Relaxed structures from a DFT study of atomic Rh adsorbed on Rh(111) precovered with 6.0 N per nm²

They can include metastable forms and reference structures, such as a clean host or a free molecule. Learned potentials proposed many of the starting structures, and made any amorphous part.

A slab (N6Rh65), relaxed in rev-vdW-DF2 with the first 32 atoms held:
71
Lattice="10.7803 0 0 -5.3901 9.336 0 0 0 22.5" pbc="T T F"
Rh 0 1.556 6
Rh 2.695 1.556 6
Rh 5.39 1.556 6
Rh 8.085 1.556 6
Rh -1.347 3.89 6
Rh 1.347 3.89 6
Rh 4.043 3.89 6
Rh 6.738 3.89 6
Rh -2.695 6.224 6
Rh 0 6.224 6
Rh 2.695 6.224 6
Rh 5.39 6.224 6
Rh -4.043 8.558 6
Rh -1.348 8.558 6
Rh 1.348 8.558 6
Rh 4.043 8.558 6
Rh 1.347 0.778 8.2
Rh 4.043 0.778 8.2
Rh 6.738 0.778 8.2
Rh 9.433 0.778 8.2
Rh 0 3.112 8.2
Rh 2.695 3.112 8.2
Rh 5.39 3.112 8.2
Rh 8.085 3.112 8.2
Rh -1.347 5.446 8.2
Rh 1.347 5.446 8.2
Rh 4.043 5.446 8.2
Rh 6.738 5.446 8.2
Rh -2.695 7.78 8.2
Rh 0 7.78 8.2
Rh 2.695 7.78 8.2
Rh 5.39 7.78 8.2
Rh 5.38 0.012 10.325
Rh -2.695 4.671 10.323
Rh 4.035 6.99 10.346
Rh -5.377 9.327 10.339
Rh 2.686 9.331 10.348
Rh 2.71 0.002 10.38
Rh 1.348 2.325 10.389
Rh 4.029 2.331 10.36
Rh 6.731 2.336 10.403
Rh 9.428 2.335 10.361
Rh -0.005 4.668 10.352
Rh 2.689 4.662 10.392
Rh 5.393 4.676 10.382
Rh -1.337 6.995 10.375
Rh 1.349 7.002 10.379
Rh 6.738 6.985 10.37
Rh 8.129 1.545 12.514
Rh 3.991 8.626 12.531
Rh -1.331 3.856 12.605
Rh 4.076 3.933 12.611
Rh 6.731 3.907 12.597
Rh 0.065 6.223 12.644
Rh -2.661 6.28 12.613
Rh 5.395 6.261 12.627
Rh -1.315 8.509 12.611
Rh -3.949 8.573 12.554
Rh 1.377 8.602 12.586
Rh 0.005 1.592 12.659
Rh 5.392 1.58 12.726
Rh 1.322 3.953 12.65
Rh 2.64 1.586 12.851
Rh 2.733 6.261 12.909
N -2.677 4.677 13.645
N 0.031 9.213 13.725
N 4.023 2.498 13.783
N 1.106 0.61 13.917
N 1.281 5.416 13.855
N 4.271 7.226 13.871
Rh 5.389 8.566 14.732

A slab (N6Rh65), relaxed in rev-vdW-DF2 with the first 32 atoms held:
71
Lattice="10.7803 0 0 -5.3901 9.336 0 0 0 22.5" pbc="T T F"
Rh 0 1.556 6
Rh 2.695 1.556 6
Rh 5.39 1.556 6
Rh 8.085 1.556 6
Rh -1.347 3.89 6
Rh 1.347 3.89 6
Rh 4.043 3.89 6
Rh 6.738 3.89 6
Rh -2.695 6.224 6
Rh 0 6.224 6
Rh 2.695 6.224 6
Rh 5.39 6.224 6
Rh -4.043 8.558 6
Rh -1.348 8.558 6
Rh 1.348 8.558 6
Rh 4.043 8.558 6
Rh 1.347 0.778 8.2
Rh 4.043 0.778 8.2
Rh 6.738 0.778 8.2
Rh 9.433 0.778 8.2
Rh 0 3.112 8.2
Rh 2.695 3.112 8.2
Rh 5.39 3.112 8.2
Rh 8.085 3.112 8.2
Rh -1.347 5.446 8.2
Rh 1.347 5.446 8.2
Rh 4.043 5.446 8.2
Rh 6.738 5.446 8.2
Rh -2.695 7.78 8.2
Rh 0 7.78 8.2
Rh 2.695 7.78 8.2
Rh 5.39 7.78 8.2
Rh 5.378 0.005 10.338
Rh 4.03 2.334 10.339
Rh -2.697 4.676 10.317
Rh 4.036 6.995 10.335
Rh 2.696 0 10.372
Rh 1.356 2.32 10.377
Rh 6.742 2.347 10.37
Rh 9.427 2.331 10.358
Rh -0.005 4.672 10.354
Rh 2.701 4.657 10.392
Rh 5.387 4.681 10.388
Rh -1.345 7.002 10.383
Rh 1.352 7.007 10.381
Rh 6.734 6.999 10.378
Rh 2.684 9.32 10.362
Rh 5.391 9.32 10.356
Rh 8.12 1.518 12.527
Rh 5.468 1.61 12.522
Rh -0.038 1.57 12.64
Rh -1.337 3.842 12.599
Rh 1.301 3.923 12.639
Rh 4.082 3.885 12.617
Rh 6.742 3.909 12.594
Rh -2.687 6.258 12.614
Rh 5.404 6.26 12.6
Rh -1.319 8.449 12.632
Rh -3.989 8.586 12.637
Rh 3.999 8.597 12.595
Rh 0.046 6.207 12.661
Rh 1.316 8.639 12.668
Rh 2.664 1.587 12.836
Rh 2.697 6.206 12.801
N -2.676 4.668 13.659
N 4.135 7.098 13.716
N 1.212 0.745 13.799
N 4.189 2.374 13.816
N 1.288 5.379 13.839
N 0.007 8.562 14.045
Rh 4.55 0.705 14.775

A slab (N6Rh65), relaxed in rev-vdW-DF2 with the first 32 atoms held:
71
Lattice="10.7803 0 0 -5.3901 9.336 0 0 0 22.5" pbc="T T F"
Rh 0 1.556 6
Rh 2.695 1.556 6
Rh 5.39 1.556 6
Rh 8.085 1.556 6
Rh -1.347 3.89 6
Rh 1.347 3.89 6
Rh 4.043 3.89 6
Rh 6.738 3.89 6
Rh -2.695 6.224 6
Rh 0 6.224 6
Rh 2.695 6.224 6
Rh 5.39 6.224 6
Rh -4.043 8.558 6
Rh -1.348 8.558 6
Rh 1.348 8.558 6
Rh 4.043 8.558 6
Rh 1.347 0.778 8.2
Rh 4.043 0.778 8.2
Rh 6.738 0.778 8.2
Rh 9.433 0.778 8.2
Rh 0 3.112 8.2
Rh 2.695 3.112 8.2
Rh 5.39 3.112 8.2
Rh 8.085 3.112 8.2
Rh -1.347 5.446 8.2
Rh 1.347 5.446 8.2
Rh 4.043 5.446 8.2
Rh 6.738 5.446 8.2
Rh -2.695 7.78 8.2
Rh 0 7.78 8.2
Rh 2.695 7.78 8.2
Rh 5.39 7.78 8.2
Rh 5.38 0.013 10.327
Rh 8.078 0.004 10.35
Rh -2.698 4.676 10.326
Rh -0.001 4.676 10.34
Rh 4.043 6.995 10.321
Rh 2.706 0.013 10.378
Rh -1.349 2.342 10.362
Rh 1.349 2.346 10.393
Rh 4.036 2.332 10.35
Rh 6.727 2.334 10.408
Rh 2.695 4.658 10.388
Rh 5.397 4.668 10.389
Rh -4.036 7.003 10.388
Rh -1.344 7 10.375
Rh 1.35 7.006 10.388
Rh -5.383 9.328 10.357
Rh 8.14 1.529 12.526
Rh -1.351 3.814 12.542
Rh 4.055 3.936 12.594
Rh 6.738 3.899 12.611
Rh 2.723 6.232 12.631
Rh -2.714 6.288 12.648
Rh 0.084 6.278 12.616
Rh 5.418 6.26 12.61
Rh -1.332 8.511 12.611
Rh 1.387 8.594 12.575
Rh 4.024 8.597 12.605
Rh -0.018 1.552 12.653
Rh 5.394 1.571 12.73
Rh 1.294 3.97 12.695
Rh -3.997 8.588 12.655
Rh 2.654 1.614 12.807
N 4.079 7.05 13.695
N 0.03 9.204 13.712
N 1.244 0.743 13.815
N 4.04 2.506 13.776
N -2.675 4.667 13.759
N 0.645 5.133 14.061
Rh -1.093 5.196 14.743

A slab (N6Rh64), relaxed in rev-vdW-DF2 with the first 32 atoms held:
70
Lattice="10.7803 0 0 -5.3901 9.336 0 0 0 22.5" pbc="T T F"
Rh 0 1.556 6
Rh 2.695 1.556 6
Rh 5.39 1.556 6
Rh 8.085 1.556 6
Rh -1.347 3.89 6
Rh 1.347 3.89 6
Rh 4.043 3.89 6
Rh 6.738 3.89 6
Rh -2.695 6.224 6
Rh 0 6.224 6
Rh 2.695 6.224 6
Rh 5.39 6.224 6
Rh -4.043 8.558 6
Rh -1.348 8.558 6
Rh 1.348 8.558 6
Rh 4.043 8.558 6
Rh 1.347 0.778 8.2
Rh 4.043 0.778 8.2
Rh 6.738 0.778 8.2
Rh 9.433 0.778 8.2
Rh 0 3.112 8.2
Rh 2.695 3.112 8.2
Rh 5.39 3.112 8.2
Rh 8.085 3.112 8.2
Rh -1.347 5.446 8.2
Rh 1.347 5.446 8.2
Rh 4.043 5.446 8.2
Rh 6.738 5.446 8.2
Rh -2.695 7.78 8.2
Rh 0 7.78 8.2
Rh 2.695 7.78 8.2
Rh 5.39 7.78 8.2
Rh 5.379 0.016 10.342
Rh 4.035 2.338 10.335
Rh -2.689 4.677 10.32
Rh 4.04 6.997 10.333
Rh 2.696 9.33 10.348
Rh 2.697 0.01 10.367
Rh -1.349 2.336 10.37
Rh 1.354 2.328 10.367
Rh 6.745 2.35 10.373
Rh -0.002 4.674 10.367
Rh 2.696 4.658 10.375
Rh 5.395 4.68 10.381
Rh -1.343 6.996 10.376
Rh 1.357 7.006 10.37
Rh 6.737 7.002 10.376
Rh -5.384 9.326 10.356
Rh 8.103 1.503 12.538
Rh 5.441 1.578 12.597
Rh -1.34 3.861 12.605
Rh 1.278 3.936 12.622
Rh 4.075 3.905 12.592
Rh 6.738 3.9 12.591
Rh -2.703 6.265 12.612
Rh 5.41 6.27 12.598
Rh -1.317 8.496 12.629
Rh -3.986 8.588 12.642
Rh 1.331 8.634 12.638
Rh 4.011 8.611 12.59
Rh -0.016 1.58 12.652
Rh 2.691 1.573 12.784
Rh 2.73 6.204 12.814
Rh 0.068 6.272 12.775
N 4.169 2.407 13.704
N -2.692 4.678 13.651
N 4.157 7.123 13.72
N 1.264 0.754 13.791
N 0.023 7.964 13.829
N 1.392 5.326 13.864
